Relaxed crystal structures

TiNF (Pmmn), relaxed in optB86b-vdW:
{"group": "Pmmn", "origin": 2, "cell": {"a": 3.051, "b": 3.94, "c": 5.8}, "sites": [["Ti", "2a", 0.25, 0.25, 0.1403], ["N", "2b", 0.25, 0.75, 0.0822], ["F", "2b", 0.25, 0.75, 0.6292]]}

MgTiN2 (R-3m), relaxed in optB86b-vdW:
{"group": "R-3m", "cell": {"a": 3.012, "c": 14.949}, "sites": [["Mg", "3a", 0, 0, 0], ["Ti", "3b", 0, 0, 0.5], ["N", "6c", 0, 0, 0.2432]]}

MgIn2GeN4 (I-42m), relaxed in optB86b-vdW:
{"group": "I-42m", "cell": {"a": 4.855, "c": 9.341}, "sites": [["Mg", "2a", 0, 0, 0], ["In", "4d", 0, 0.5, 0.25], ["Ge", "2b", 0, 0, 0.5], ["N", "8i", 0.2307, 0.2307, 0.3893]]}

MgIn2GeN4 (Pmn21), relaxed in optB86b-vdW:
{"group": "Pmn2_1", "cell": {"a": 6.85, "b": 5.847, "c": 5.492}, "sites": [["In", "4b", 0.2478, 0.3243, 0], ["Mg", "2a", 0, 0.1578, 0.4972], ["Ge", "2a", 0, 0.8276, 0.0018], ["N", "2a", 0, 0.8331, 0.3432], ["N", "2a", 0, 0.1273, 0.8776], ["N", "4b", 0.2675, 0.3175, 0.3969]]}

MgGa2SiN4 (I-42m), relaxed in optB86b-vdW:
{"group": "I-42m", "cell": {"a": 4.565, "c": 8.548}, "sites": [["Mg", "2a", 0, 0, 0], ["Ga", "4d", 0, 0.5, 0.25], ["Si", "2b", 0, 0, 0.5], ["N", "8i", 0.2217, 0.2217, 0.3798]]}

MgGa2SiN4 (Pmn21), relaxed in optB86b-vdW:
{"group": "Pmn2_1", "cell": {"a": 6.436, "b": 5.414, "c": 5.124}, "sites": [["Ga", "4b", 0.2485, 0.3298, 0], ["Mg", "2a", 0, 0.1602, 0.4929], ["Si", "2a", 0, 0.8216, 0.001], ["N", "2a", 0, 0.8044, 0.3438], ["N", "2a", 0, 0.135, 0.9031], ["N", "4b", 0.2768, 0.3275, 0.3822]]}

ZnBeSi2N4 (I-4), relaxed in optB86b-vdW:
{"group": "I-4", "cell": {"a": 4.252, "c": 8.302}, "sites": [["Zn", "2a", 0, 0, 0], ["Be", "2c", 0, 0.5, 0.25], ["Si", "2b", 0, 0, 0.5], ["Si", "2d", 0, 0.5, 0.75], ["N", "8g", 0.2207, 0.2303, 0.6339]]}

ZnBeSi2N4 (Pc), relaxed in optB86b-vdW:
{"group": "Pn", "cell": {"a": 6.012, "b": 5.135, "c": 4.873, "beta": 90.01}, "sites": [["Zn", "2a", 0.5, 0.8341, 0], ["Be", "2a", 0.7485, 0.3394, 0.0002], ["Si", "2a", 0.2502, 0.3359, -0.0012], ["Si", "2a", 0.0006, 0.8214, -0.001], ["N", "2a", 0.2734, 0.3433, 0.3593], ["N", "2a", 0.7265, 0.3495, 0.3642], ["N", "2a", 0.9968, 0.793, 0.3596], ["N", "2a", 0.5062, 0.8446, 0.4157]]}
